Relaxed crystal structures

MnAlSi (Fdd2), no spin, relaxed in r2SCAN:
{"group": "Fdd2", "cell": {"a": 4.443, "b": 8.409, "c": 7.648}, "sites": [["Mn", "8a", 0, 0, 0], ["Al", "8a", 0, 0, 0.3332], ["Si", "8a", 0, 0, 0.6744]]}

MnBeSi (Imm2), relaxed in r2SCAN:
{"group": "Imm2", "cell": {"a": 2.645, "b": 3.104, "c": 7.519}, "sites": [["Mn", "2a", 0, 0, 0], ["Be", "2a", 0, 0, 0.3393], ["Si", "2a", 0, 0, 0.6721]]}

MnBeSi (Imm2), no spin, relaxed in r2SCAN:
{"group": "Imm2", "cell": {"a": 2.672, "b": 2.998, "c": 7.46}, "sites": [["Mn", "2a", 0, 0, 0], ["Be", "2a", 0, 0, 0.344], ["Si", "2a", 0, 0, 0.6699]]}

CoBeSi (I4mm), relaxed in r2SCAN:
{"group": "I4mm", "cell": {"a": 2.848, "c": 7.19}, "sites": [["Co", "2a", 0, 0, 0], ["Si", "2a", 0, 0, 0.3315], ["Be", "2a", 0, 0, 0.6576]]}

CoBeSi (Imm2), no spin, relaxed in r2SCAN:
{"group": "Imm2", "cell": {"a": 2.621, "b": 3.112, "c": 7.097}, "sites": [["Co", "2a", 0, 0, 0], ["Si", "2a", 0, 0, 0.3336], ["Be", "2a", 0, 0, 0.6609]]}

CoBeSi (Imm2), relaxed in r2SCAN:
{"group": "Imm2", "cell": {"a": 2.773, "b": 2.923, "c": 7.177}, "sites": [["Co", "2a", 0, 0, 0], ["Si", "2a", 0, 0, 0.3321], ["Be", "2a", 0, 0, 0.6579]]}

CoBeSi (Fdd2), relaxed in r2SCAN:
{"group": "Fdd2", "cell": {"a": 4.129, "b": 7.89, "c": 7.124}, "sites": [["Co", "8a", 0, 0, 0], ["Be", "8a", 0, 0, 0.3273], ["Si", "8a", 0, 0, 0.6638]]}
